Relaxed structures from a DFT study of the reaction SiH3* → SiH2* + H* (decomposition of an adsorbed fragment; the group's H moves to a surface Si atom that is three or more bonds from its site, and its Si atom bonds to a surface Si atom that is bonded to its site) at the two atoms of one dimer (Si-SiH3 and Si-H) on otherwise clean Si(001)-2×1, with one Ge atom just under the site

They can include metastable forms and reference structures, such as a clean host or a free molecule. Learned potentials proposed many of the starting structures, and made any amorphous part.

A slab (GeH36Si112), relaxed in r2SCAN+rVV10 with the first 64 atoms held:
149
Lattice="15.3748 0 0 0 15.3748 0 0 0 25" pbc="T T F"
H 1.922 0.789 6
H 5.766 0.789 6
H 9.609 0.789 6
H 13.453 0.789 6
H 1.922 3.055 6
H 5.766 3.055 6
H 9.609 3.055 6
H 13.453 3.055 6
H 1.922 4.633 6
H 5.766 4.633 6
H 9.609 4.633 6
H 13.453 4.633 6
H 1.922 6.899 6
H 5.766 6.899 6
H 9.609 6.899 6
H 13.453 6.899 6
H 1.922 8.476 6
H 5.766 8.476 6
H 9.609 8.476 6
H 13.453 8.476 6
H 1.922 10.742 6
H 5.766 10.742 6
H 9.609 10.742 6
H 13.453 10.742 6
H 1.922 12.32 6
H 5.766 12.32 6
H 9.609 12.32 6
H 13.453 12.32 6
H 1.922 14.586 6
H 5.766 14.586 6
H 9.609 14.586 6
H 13.453 14.586 6
Si 1.922 1.922 6.968
Si 5.766 1.922 6.968
Si 9.609 1.922 6.968
Si 13.453 1.922 6.968
Si 1.922 5.766 6.968
Si 5.766 5.766 6.968
Si 9.609 5.766 6.968
Si 13.453 5.766 6.968
Si 1.922 9.609 6.968
Si 5.766 9.609 6.968
Si 9.609 9.609 6.968
Si 13.453 9.609 6.968
Si 1.922 13.453 6.968
Si 5.766 13.453 6.968
Si 9.609 13.453 6.968
Si 13.453 13.453 6.968
Si 0 1.922 8.327
Si 3.844 1.922 8.327
Si 7.687 1.922 8.327
Si 11.531 1.922 8.327
Si 0 5.766 8.327
Si 3.844 5.766 8.327
Si 7.687 5.766 8.327
Si 11.531 5.766 8.327
Si 0 9.609 8.327
Si 3.844 9.609 8.327
Si 7.687 9.609 8.327
Si 11.531 9.609 8.327
Si 0 13.453 8.327
Si 3.844 13.453 8.327
Si 7.687 13.453 8.327
Si 11.531 13.453 8.327
Si 15.343 -0.001 9.69
Si 3.873 3.844 9.696
Si 7.641 3.847 9.7
Si 15.315 3.845 9.678
Si 11.539 3.852 9.695
Si 3.887 7.682 9.662
Si 7.661 7.682 9.674
Si 11.592 7.674 9.674
Si 15.354 7.685 9.684
Si 3.874 11.539 9.681
Si 7.652 11.536 9.686
Si 11.584 11.543 9.659
Si 15.336 11.533 9.672
Si 3.901 15.372 9.685
Si 7.657 15.373 9.693
Si 11.543 15.368 9.714
Si 1.943 0 10.94
Si 1.893 3.841 10.938
Si 9.633 7.648 10.919
Si 1.947 7.686 10.939
Si 1.909 11.53 10.939
Si 9.639 11.565 10.913
Si 9.588 3.87 10.992
Si 9.584 15.355 11.017
Si 13.429 3.851 11.132
Si 5.762 7.673 11.098
Si 13.475 7.681 11.137
Si 13.456 11.535 11.114
Si 5.752 11.553 11.133
Si 13.453 15.371 11.145
Si 5.755 3.843 11.167
Si 5.781 15.368 11.152
Si 9.715 9.609 12.122
Si 1.916 1.921 12.268
Si 9.561 1.938 12.301
Si 1.902 5.763 12.263
Si 9.573 5.794 12.335
Si 1.946 9.608 12.266
Si 1.921 13.451 12.265
Si 9.55 13.407 12.352
Si 13.458 1.928 12.538
Si 5.748 9.599 12.464
Si 13.497 9.619 12.513
Si 13.464 13.44 12.542
Si 5.767 1.909 12.568
Si 5.728 5.79 12.551
Si 13.442 5.765 12.555
Si 5.778 13.452 12.586
Si 7.867 9.614 13.474
Si 11.457 9.608 13.702
Si 3.73 1.812 13.804
Si 7.787 1.866 13.836
Si 0.1 2.031 13.803
Si 11.429 1.968 13.783
Si 0.094 5.655 13.805
Si 11.405 5.79 13.803
Si 3.71 5.879 13.796
Si 3.767 9.501 13.799
Si 0.128 9.718 13.79
Si 0.111 13.334 13.803
Si 11.441 13.391 13.807
Si 3.733 13.565 13.801
Ge 7.734 5.845 13.922
Si 7.771 13.432 13.925
Si 2.845 3.843 14.535
Si 0.992 7.685 14.529
Si 2.87 11.527 14.531
Si 0.978 15.372 14.534
Si 10.479 15.363 14.569
Si 10.739 11.463 14.921
Si 10.745 3.863 14.969
Si 10.811 7.751 14.981
Si 8.414 7.933 15.016
Si 8.355 11.347 14.982
Si 8.352 3.812 15.057
Si 8.274 15.364 15.22
Si 3.198 -0.001 15.261
Si 0.621 3.843 15.263
Si 3.215 7.692 15.259
Si 0.645 11.521 15.262
H 11.375 7.798 16.362
H 6.145 9.615 16.437
H 7.876 3.782 16.47
Si 7.636 9.64 16.516
H 8.027 9.659 17.955

A slab (GeH36Si112), relaxed in r2SCAN+rVV10 with the first 64 atoms held:
149
Lattice="15.3748 0 0 0 15.3748 0 0 0 25" pbc="T T F"
H 1.922 0.789 6
H 5.766 0.789 6
H 9.609 0.789 6
H 13.453 0.789 6
H 1.922 3.055 6
H 5.766 3.055 6
H 9.609 3.055 6
H 13.453 3.055 6
H 1.922 4.633 6
H 5.766 4.633 6
H 9.609 4.633 6
H 13.453 4.633 6
H 1.922 6.899 6
H 5.766 6.899 6
H 9.609 6.899 6
H 13.453 6.899 6
H 1.922 8.476 6
H 5.766 8.476 6
H 9.609 8.476 6
H 13.453 8.476 6
H 1.922 10.742 6
H 5.766 10.742 6
H 9.609 10.742 6
H 13.453 10.742 6
H 1.922 12.32 6
H 5.766 12.32 6
H 9.609 12.32 6
H 13.453 12.32 6
H 1.922 14.586 6
H 5.766 14.586 6
H 9.609 14.586 6
H 13.453 14.586 6
Si 1.922 1.922 6.968
Si 5.766 1.922 6.968
Si 9.609 1.922 6.968
Si 13.453 1.922 6.968
Si 1.922 5.766 6.968
Si 5.766 5.766 6.968
Si 9.609 5.766 6.968
Si 13.453 5.766 6.968
Si 1.922 9.609 6.968
Si 5.766 9.609 6.968
Si 9.609 9.609 6.968
Si 13.453 9.609 6.968
Si 1.922 13.453 6.968
Si 5.766 13.453 6.968
Si 9.609 13.453 6.968
Si 13.453 13.453 6.968
Si 0 1.922 8.327
Si 3.844 1.922 8.327
Si 7.687 1.922 8.327
Si 11.531 1.922 8.327
Si 0 5.766 8.327
Si 3.844 5.766 8.327
Si 7.687 5.766 8.327
Si 11.531 5.766 8.327
Si 0 9.609 8.327
Si 3.844 9.609 8.327
Si 7.687 9.609 8.327
Si 11.531 9.609 8.327
Si 0 13.453 8.327
Si 3.844 13.453 8.327
Si 7.687 13.453 8.327
Si 11.531 13.453 8.327
Si 3.904 -0.001 9.691
Si 15.351 0 9.691
Si 3.864 3.847 9.696
Si 7.636 3.846 9.691
Si 11.528 3.848 9.697
Si 15.32 3.845 9.69
Si 3.88 7.68 9.669
Si 7.66 7.682 9.669
Si 11.599 7.676 9.663
Si 15.349 7.685 9.674
Si 3.861 11.536 9.679
Si 7.648 11.536 9.677
Si 11.577 11.547 9.662
Si 15.338 11.534 9.685
Si 7.672 15.371 9.699
Si 11.563 15.366 9.708
Si 1.947 0.001 10.95
Si 9.641 7.649 10.896
Si 1.93 7.687 10.94
Si 9.625 11.563 10.913
Si 1.897 3.841 10.97
Si 9.57 3.87 10.996
Si 1.911 11.534 10.97
Si 9.613 15.351 11.012
Si 5.752 3.839 11.15
Si 13.417 3.836 11.132
Si 5.764 7.667 11.099
Si 13.476 7.681 11.125
Si 5.747 11.556 11.107
Si 13.446 11.551 11.12
Si 13.466 15.371 11.149
Si 5.795 -0.001 11.157
Si 9.719 9.602 12.109
Si 1.921 1.916 12.287
Si 9.588 1.928 12.3
Si 1.887 5.786 12.275
Si 9.559 5.809 12.322
Si 1.932 9.59 12.277
Si 1.925 13.46 12.285
Si 5.771 9.61 12.438
Si 9.594 13.402 12.357
Si 13.444 1.921 12.548
Si 5.768 5.771 12.544
Si 13.429 5.76 12.529
Si 13.483 9.62 12.49
Si 5.767 1.924 12.57
Si 5.759 13.445 12.567
Si 13.444 13.452 12.56
Si 7.875 9.604 13.468
Si 3.738 5.786 13.747
Si 11.461 9.614 13.687
Si 3.739 1.798 13.821
Si 11.422 1.839 13.809
Si 0.093 2.006 13.799
Si 7.785 2.032 13.842
Si 0.065 5.659 13.786
Si 11.411 5.827 13.793
Si 3.791 9.592 13.751
Si 0.098 9.725 13.77
Si 0.102 13.359 13.798
Si 11.426 13.485 13.837
Si 3.737 13.578 13.814
Ge 7.761 5.787 13.946
Si 7.747 13.334 13.892
Si 2.819 3.801 14.527
Si 2.85 11.569 14.532
Si 0.988 15.371 14.539
Si 8.658 -0.001 14.582
Si 10.493 3.832 14.568
Si 0.743 7.692 14.645
Si 10.811 11.49 14.886
Si 3.092 7.693 14.964
Si 10.788 7.773 14.981
Si 8.39 7.917 15.009
Si 8.439 11.315 14.983
Si 0.604 3.837 15.227
Si 0.631 11.531 15.229
Si 10.882 15.364 15.178
Si 3.21 -0.001 15.287
Si 8.297 3.834 15.32
H 3.527 7.687 16.388
H 11.363 7.8 16.358
H 6.155 9.664 16.404
Si 7.646 9.641 16.51
H 8.008 9.66 17.956

A slab (GeH36Si112), relaxed in r2SCAN+rVV10 with the first 64 atoms held:
149
Lattice="15.3748 0 0 0 15.3748 0 0 0 25" pbc="T T F"
H 1.922 0.789 6
H 5.766 0.789 6
H 9.609 0.789 6
H 13.453 0.789 6
H 1.922 3.055 6
H 5.766 3.055 6
H 9.609 3.055 6
H 13.453 3.055 6
H 1.922 4.633 6
H 5.766 4.633 6
H 9.609 4.633 6
H 13.453 4.633 6
H 1.922 6.899 6
H 5.766 6.899 6
H 9.609 6.899 6
H 13.453 6.899 6
H 1.922 8.476 6
H 5.766 8.476 6
H 9.609 8.476 6
H 13.453 8.476 6
H 1.922 10.742 6
H 5.766 10.742 6
H 9.609 10.742 6
H 13.453 10.742 6
H 1.922 12.32 6
H 5.766 12.32 6
H 9.609 12.32 6
H 13.453 12.32 6
H 1.922 14.586 6
H 5.766 14.586 6
H 9.609 14.586 6
H 13.453 14.586 6
Si 1.922 1.922 6.968
Si 5.766 1.922 6.968
Si 9.609 1.922 6.968
Si 13.453 1.922 6.968
Si 1.922 5.766 6.968
Si 5.766 5.766 6.968
Si 9.609 5.766 6.968
Si 13.453 5.766 6.968
Si 1.922 9.609 6.968
Si 5.766 9.609 6.968
Si 9.609 9.609 6.968
Si 13.453 9.609 6.968
Si 1.922 13.453 6.968
Si 5.766 13.453 6.968
Si 9.609 13.453 6.968
Si 13.453 13.453 6.968
Si 0 1.922 8.327
Si 3.844 1.922 8.327
Si 7.687 1.922 8.327
Si 11.531 1.922 8.327
Si 0 5.766 8.327
Si 3.844 5.766 8.327
Si 7.687 5.766 8.327
Si 11.531 5.766 8.327
Si 0 9.609 8.327
Si 3.844 9.609 8.327
Si 7.687 9.609 8.327
Si 11.531 9.609 8.327
Si 0 13.453 8.327
Si 3.844 13.453 8.327
Si 7.687 13.453 8.327
Si 11.531 13.453 8.327
Si 3.908 -0.001 9.688
Si 15.349 -0.001 9.69
Si 3.864 3.844 9.694
Si 7.635 3.846 9.694
Si 11.531 3.85 9.701
Si 15.316 3.844 9.688
Si 3.883 7.68 9.667
Si 7.661 7.682 9.673
Si 11.602 7.676 9.665
Si 15.349 7.685 9.676
Si 3.861 11.538 9.678
Si 7.645 11.535 9.677
Si 11.578 11.546 9.665
Si 15.333 11.534 9.683
Si 7.67 15.373 9.697
Si 11.565 15.366 9.705
Si 1.95 0.001 10.94
Si 1.935 7.686 10.935
Si 9.643 7.655 10.9
Si 9.62 11.563 10.91
Si 1.896 3.844 10.958
Si 9.569 3.87 10.996
Si 1.908 11.529 10.959
Si 9.611 15.352 11.001
Si 13.421 3.842 11.141
Si 5.764 7.666 11.104
Si 13.476 7.683 11.132
Si 13.447 11.545 11.129
Si 5.744 11.553 11.111
Si 13.465 15.37 11.15
Si 5.794 0 11.158
Si 5.749 3.841 11.154
Si 9.716 9.606 12.118
Si 1.919 1.916 12.279
Si 9.592 1.926 12.298
Si 1.872 5.778 12.266
Si 9.557 5.81 12.324
Si 1.914 9.595 12.27
Si 9.596 13.41 12.343
Si 1.92 13.459 12.274
Si 5.759 9.608 12.448
Si 13.447 5.764 12.546
Si 13.496 9.618 12.511
Si 5.764 1.923 12.574
Si 13.442 1.921 12.553
Si 5.753 5.772 12.552
Si 5.759 13.445 12.57
Si 13.436 13.451 12.565
Si 7.87 9.604 13.473
Si 11.458 9.612 13.697
Si 3.731 1.801 13.824
Si 11.42 1.825 13.82
Si 0.094 2.015 13.806
Si 7.788 2.023 13.842
Si 0.093 5.699 13.8
Si 3.715 5.799 13.753
Si 11.414 5.826 13.793
Si 3.769 9.572 13.758
Si 0.123 9.679 13.786
Si 0.099 13.357 13.801
Si 11.408 13.494 13.838
Si 3.73 13.578 13.815
Ge 7.755 5.784 13.946
Si 7.753 13.335 13.893
Si 0.988 -0.001 14.549
Si 2.797 3.806 14.535
Si 2.824 11.562 14.525
Si 10.496 3.828 14.566
Si 8.686 15.37 14.583
Si 0.675 7.691 14.893
Si 10.814 11.492 14.914
Si 3.057 7.689 14.998
Si 10.782 7.767 14.984
Si 8.387 7.913 15.012
Si 8.434 11.313 14.988
Si 0.585 3.851 15.228
Si 0.613 11.521 15.218
Si 10.904 15.36 15.223
Si 3.212 -0.001 15.291
Si 8.301 3.83 15.312
H 3.616 7.683 16.379
H 11.356 7.79 16.361
H 6.151 9.655 16.411
Si 7.641 9.637 16.514
H 8.006 9.655 17.96

A slab (GeH36Si112), relaxed in r2SCAN+rVV10 with the first 64 atoms held:
149
Lattice="15.3748 0 0 0 15.3748 0 0 0 25" pbc="T T F"
H 1.922 0.789 6
H 5.766 0.789 6
H 9.609 0.789 6
H 13.453 0.789 6
H 1.922 3.055 6
H 5.766 3.055 6
H 9.609 3.055 6
H 13.453 3.055 6
H 1.922 4.633 6
H 5.766 4.633 6
H 9.609 4.633 6
H 13.453 4.633 6
H 1.922 6.899 6
H 5.766 6.899 6
H 9.609 6.899 6
H 13.453 6.899 6
H 1.922 8.476 6
H 5.766 8.476 6
H 9.609 8.476 6
H 13.453 8.476 6
H 1.922 10.742 6
H 5.766 10.742 6
H 9.609 10.742 6
H 13.453 10.742 6
H 1.922 12.32 6
H 5.766 12.32 6
H 9.609 12.32 6
H 13.453 12.32 6
H 1.922 14.586 6
H 5.766 14.586 6
H 9.609 14.586 6
H 13.453 14.586 6
Si 1.922 1.922 6.968
Si 5.766 1.922 6.968
Si 9.609 1.922 6.968
Si 13.453 1.922 6.968
Si 1.922 5.766 6.968
Si 5.766 5.766 6.968
Si 9.609 5.766 6.968
Si 13.453 5.766 6.968
Si 1.922 9.609 6.968
Si 5.766 9.609 6.968
Si 9.609 9.609 6.968
Si 13.453 9.609 6.968
Si 1.922 13.453 6.968
Si 5.766 13.453 6.968
Si 9.609 13.453 6.968
Si 13.453 13.453 6.968
Si 0 1.922 8.327
Si 3.844 1.922 8.327
Si 7.687 1.922 8.327
Si 11.531 1.922 8.327
Si 0 5.766 8.327
Si 3.844 5.766 8.327
Si 7.687 5.766 8.327
Si 11.531 5.766 8.327
Si 0 9.609 8.327
Si 3.844 9.609 8.327
Si 7.687 9.609 8.327
Si 11.531 9.609 8.327
Si 0 13.453 8.327
Si 3.844 13.453 8.327
Si 7.687 13.453 8.327
Si 11.531 13.453 8.327
Si 15.346 0.002 9.691
Si 3.866 3.846 9.697
Si 7.638 3.849 9.697
Si 11.537 3.849 9.7
Si 15.307 3.844 9.682
Si 3.889 7.681 9.665
Si 7.658 7.684 9.669
Si 11.593 7.675 9.673
Si 15.356 7.684 9.681
Si 3.863 11.537 9.675
Si 7.635 11.534 9.676
Si 11.576 11.545 9.662
Si 15.331 11.537 9.67
Si 3.907 15.373 9.684
Si 7.683 15.365 9.708
Si 11.563 15.365 9.715
Si 1.948 0.006 10.937
Si 1.887 3.843 10.942
Si 9.629 7.62 10.91
Si 1.948 7.683 10.938
Si 1.903 11.532 10.939
Si 9.615 11.551 10.901
Si 9.578 3.863 10.991
Si 9.623 15.351 11.042
Si 5.795 0.004 11.148
Si 13.426 3.849 11.145
Si 5.766 7.663 11.103
Si 13.48 7.665 11.131
Si 5.739 11.544 11.121
Si 13.451 11.549 11.115
Si 13.466 0.023 11.158
Si 5.751 3.853 11.159
Si 9.686 9.591 12.094
Si 1.92 1.922 12.274
Si 9.641 1.939 12.318
Si 1.904 5.765 12.27
Si 9.6 5.785 12.343
Si 1.943 9.608 12.261
Si 1.92 13.457 12.257
Si 9.573 13.368 12.375
Si 5.734 9.596 12.463
Si 13.52 9.617 12.48
Si 13.48 13.457 12.543
Si 5.769 1.923 12.561
Si 13.425 1.943 12.577
Si 5.749 5.785 12.567
Si 13.418 5.764 12.566
Si 5.743 13.45 12.559
Si 7.852 9.594 13.475
Si 11.477 9.565 13.642
Si 3.737 1.819 13.806
Si 0.094 2.038 13.804
Si 7.802 2.002 13.807
Si 0.083 5.655 13.802
Si 11.396 5.703 13.83
Si 3.72 5.879 13.796
Si 3.757 9.497 13.801
Si 0.13 9.715 13.788
Si 0.122 13.35 13.803
Si 3.72 13.569 13.803
Si 11.407 2.05 13.851
Ge 7.767 5.805 13.932
Si 7.717 13.35 13.908
Si 11.487 13.558 13.859
Si 0.987 0.016 14.538
Si 2.852 3.848 14.541
Si 0.988 7.676 14.528
Si 2.861 11.526 14.526
Si 10.678 11.526 14.561
Si 8.662 15.367 14.593
Si 10.831 7.725 14.955
Si 8.437 7.913 14.996
Si 8.359 11.322 14.991
Si 10.891 0.079 15.089
Si 8.563 3.846 15.109
Si 3.211 0.007 15.267
Si 0.629 3.847 15.258
Si 10.968 3.884 15.297
Si 3.212 7.688 15.261
Si 0.638 11.525 15.255
H 11.384 7.847 16.337
H 7.884 3.767 16.437
H 6.23 9.636 16.52
Si 7.722 9.594 16.541
H 8.177 9.642 17.959

A slab (GeH36Si112), relaxed in r2SCAN+rVV10 with the first 64 atoms held:
149
Lattice="15.3748 0 0 0 15.3748 0 0 0 25" pbc="T T F"
H 1.922 0.789 6
H 5.766 0.789 6
H 9.609 0.789 6
H 13.453 0.789 6
H 1.922 3.055 6
H 5.766 3.055 6
H 9.609 3.055 6
H 13.453 3.055 6
H 1.922 4.633 6
H 5.766 4.633 6
H 9.609 4.633 6
H 13.453 4.633 6
H 1.922 6.899 6
H 5.766 6.899 6
H 9.609 6.899 6
H 13.453 6.899 6
H 1.922 8.476 6
H 5.766 8.476 6
H 9.609 8.476 6
H 13.453 8.476 6
H 1.922 10.742 6
H 5.766 10.742 6
H 9.609 10.742 6
H 13.453 10.742 6
H 1.922 12.32 6
H 5.766 12.32 6
H 9.609 12.32 6
H 13.453 12.32 6
H 1.922 14.586 6
H 5.766 14.586 6
H 9.609 14.586 6
H 13.453 14.586 6
Si 1.922 1.922 6.968
Si 5.766 1.922 6.968
Si 9.609 1.922 6.968
Si 13.453 1.922 6.968
Si 1.922 5.766 6.968
Si 5.766 5.766 6.968
Si 9.609 5.766 6.968
Si 13.453 5.766 6.968
Si 1.922 9.609 6.968
Si 5.766 9.609 6.968
Si 9.609 9.609 6.968
Si 13.453 9.609 6.968
Si 1.922 13.453 6.968
Si 5.766 13.453 6.968
Si 9.609 13.453 6.968
Si 13.453 13.453 6.968
Si 0 1.922 8.327
Si 3.844 1.922 8.327
Si 7.687 1.922 8.327
Si 11.531 1.922 8.327
Si 0 5.766 8.327
Si 3.844 5.766 8.327
Si 7.687 5.766 8.327
Si 11.531 5.766 8.327
Si 0 9.609 8.327
Si 3.844 9.609 8.327
Si 7.687 9.609 8.327
Si 11.531 9.609 8.327
Si 0 13.453 8.327
Si 3.844 13.453 8.327
Si 7.687 13.453 8.327
Si 11.531 13.453 8.327
Si 3.911 0.001 9.686
Si 15.351 0.002 9.688
Si 3.863 3.846 9.696
Si 7.629 3.847 9.699
Si 11.523 3.845 9.707
Si 15.301 3.844 9.684
Si 3.892 7.681 9.666
Si 7.658 7.683 9.673
Si 11.598 7.676 9.668
Si 15.359 7.684 9.679
Si 3.861 11.538 9.673
Si 7.632 11.535 9.673
Si 11.579 11.545 9.659
Si 15.33 11.537 9.67
Si 7.685 15.365 9.712
Si 11.569 15.366 9.71
Si 1.95 0.009 10.938
Si 1.882 3.844 10.94
Si 9.637 7.609 10.902
Si 1.949 7.684 10.938
Si 1.902 11.533 10.938
Si 9.615 11.547 10.891
Si 9.56 3.844 11.003
Si 9.632 15.351 11.035
Si 13.416 3.848 11.146
Si 5.767 7.662 11.109
Si 13.483 7.67 11.125
Si 5.735 11.549 11.117
Si 13.449 11.553 11.116
Si 5.797 0.017 11.157
Si 13.471 0.022 11.151
Si 5.742 3.856 11.164
Si 9.675 9.584 12.083
Si 1.914 1.925 12.274
Si 9.596 1.915 12.344
Si 1.901 5.766 12.269
Si 9.566 5.78 12.338
Si 1.94 9.61 12.26
Si 1.92 13.458 12.257
Si 9.576 13.36 12.364
Si 5.728 9.603 12.457
Si 13.517 9.619 12.479
Si 13.474 13.463 12.544
Si 5.777 1.935 12.579
Si 13.424 1.937 12.575
Si 5.757 5.785 12.576
Si 13.422 5.77 12.561
Si 5.741 13.456 12.553
Si 7.844 9.604 13.469
Si 11.467 9.585 13.631
Si 3.733 1.826 13.805
Si 0.09 2.039 13.806
Si 11.395 1.958 13.835
Si 0.082 5.658 13.803
Si 11.385 5.773 13.808
Si 3.719 5.88 13.795
Si 3.755 9.501 13.799
Si 0.126 9.719 13.788
Si 0.119 13.353 13.801
Si 3.721 13.572 13.802
Si 7.775 2.096 13.886
Si 7.719 13.383 13.885
Si 11.482 13.602 13.864
Ge 7.766 5.737 13.953
Si 0.987 0.016 14.538
Si 2.843 3.853 14.541
Si 0.987 7.682 14.528
Si 2.86 11.531 14.526
Si 10.67 11.561 14.529
Si 8.634 0.055 14.58
Si 10.788 7.763 14.954
Si 8.395 7.903 14.984
Si 8.354 11.348 14.973
Si 10.727 3.875 15.061
Si 10.874 0.071 15.178
Si 3.21 0.012 15.265
Si 0.618 3.85 15.262
Si 3.21 7.691 15.258
Si 0.636 11.53 15.255
Si 8.305 3.856 15.418
H 11.364 7.863 16.327
H 11.429 3.886 16.38
Si 7.72 9.612 16.523
H 6.228 9.675 16.505
H 8.175 9.667 17.941

A slab (GeH36Si112), relaxed in r2SCAN+rVV10 with the first 64 atoms held:
149
Lattice="15.3748 0 0 0 15.3748 0 0 0 25" pbc="T T F"
H 1.922 0.789 6
H 5.766 0.789 6
H 9.609 0.789 6
H 13.453 0.789 6
H 1.922 3.055 6
H 5.766 3.055 6
H 9.609 3.055 6
H 13.453 3.055 6
H 1.922 4.633 6
H 5.766 4.633 6
H 9.609 4.633 6
H 13.453 4.633 6
H 1.922 6.899 6
H 5.766 6.899 6
H 9.609 6.899 6
H 13.453 6.899 6
H 1.922 8.476 6
H 5.766 8.476 6
H 9.609 8.476 6
H 13.453 8.476 6
H 1.922 10.742 6
H 5.766 10.742 6
H 9.609 10.742 6
H 13.453 10.742 6
H 1.922 12.32 6
H 5.766 12.32 6
H 9.609 12.32 6
H 13.453 12.32 6
H 1.922 14.586 6
H 5.766 14.586 6
H 9.609 14.586 6
H 13.453 14.586 6
Si 1.922 1.922 6.968
Si 5.766 1.922 6.968
Si 9.609 1.922 6.968
Si 13.453 1.922 6.968
Si 1.922 5.766 6.968
Si 5.766 5.766 6.968
Si 9.609 5.766 6.968
Si 13.453 5.766 6.968
Si 1.922 9.609 6.968
Si 5.766 9.609 6.968
Si 9.609 9.609 6.968
Si 13.453 9.609 6.968
Si 1.922 13.453 6.968
Si 5.766 13.453 6.968
Si 9.609 13.453 6.968
Si 13.453 13.453 6.968
Si 0 1.922 8.327
Si 3.844 1.922 8.327
Si 7.687 1.922 8.327
Si 11.531 1.922 8.327
Si 0 5.766 8.327
Si 3.844 5.766 8.327
Si 7.687 5.766 8.327
Si 11.531 5.766 8.327
Si 0 9.609 8.327
Si 3.844 9.609 8.327
Si 7.687 9.609 8.327
Si 11.531 9.609 8.327
Si 0 13.453 8.327
Si 3.844 13.453 8.327
Si 7.687 13.453 8.327
Si 11.531 13.453 8.327
Si 3.907 0.003 9.689
Si 7.67 0.003 9.696
Si 11.565 0.009 9.706
Si 15.344 0.001 9.692
Si 3.855 3.836 9.675
Si 7.634 3.843 9.677
Si 11.575 3.828 9.664
Si 15.321 3.84 9.677
Si 3.896 7.697 9.668
Si 7.667 7.691 9.677
Si 11.608 7.701 9.665
Si 15.363 7.69 9.683
Si 3.869 11.527 9.697
Si 7.631 11.526 9.698
Si 11.527 11.524 9.703
Si 15.308 11.532 9.682
Si 1.945 -0.001 10.939
Si 1.895 3.842 10.941
Si 9.613 3.806 10.9
Si 1.954 7.691 10.941
Si 9.653 7.722 10.9
Si 1.89 11.533 10.94
Si 9.61 0.024 11
Si 9.565 11.501 11
Si 5.731 3.826 11.115
Si 13.442 3.83 11.131
Si 5.773 7.715 11.112
Si 13.486 7.692 11.132
Si 13.418 11.536 11.141
Si 5.797 0.004 11.157
Si 13.462 0.006 11.157
Si 5.75 11.519 11.169
Si 9.745 5.763 12.098
Si 1.913 1.92 12.267
Si 9.592 1.963 12.339
Si 1.938 5.766 12.265
Si 1.917 9.612 12.269
Si 9.548 9.562 12.338
Si 9.591 13.449 12.296
Si 1.916 13.454 12.269
Si 5.711 5.772 12.448
Si 13.493 5.76 12.516
Si 13.454 9.612 12.543
Si 5.763 1.935 12.571
Si 13.43 1.928 12.572
Si 5.78 9.591 12.594
Si 5.763 13.454 12.566
Si 13.44 13.452 12.562
Ge 7.859 5.776 13.457
Si 11.452 5.757 13.702
Si 3.726 1.812 13.801
Si 11.392 1.894 13.838
Si 0.098 2.032 13.804
Si 0.122 5.657 13.791
Si 3.752 5.877 13.803
Si 3.73 9.501 13.805
Si 11.423 9.552 13.795
Si 0.101 9.72 13.806
Si 0.101 13.347 13.805
Si 7.783 13.352 13.834
Si 3.729 13.562 13.807
Si 11.409 13.552 13.826
Si 7.756 2.048 13.904
Si 7.783 9.583 13.93
Si 0.984 0.003 14.54
Si 2.862 3.848 14.531
Si 0.988 7.689 14.532
Si 2.85 11.53 14.544
Si 8.682 0.005 14.589
Si 10.489 11.54 14.569
Si 10.834 3.886 14.977
Si 8.443 4.062 15.026
Si 8.397 7.511 15.018
Si 10.79 7.615 14.981
Si 10.9 0.023 15.228
Si 3.208 0.002 15.267
Si 0.64 3.848 15.256
Si 3.209 7.688 15.261
Si 0.625 11.534 15.265
Si 8.281 11.508 15.257
H 11.38 3.969 16.364
H 6.162 5.762 16.41
H 11.372 7.582 16.355
Si 7.65 5.777 16.517
H 8.016 5.773 17.963
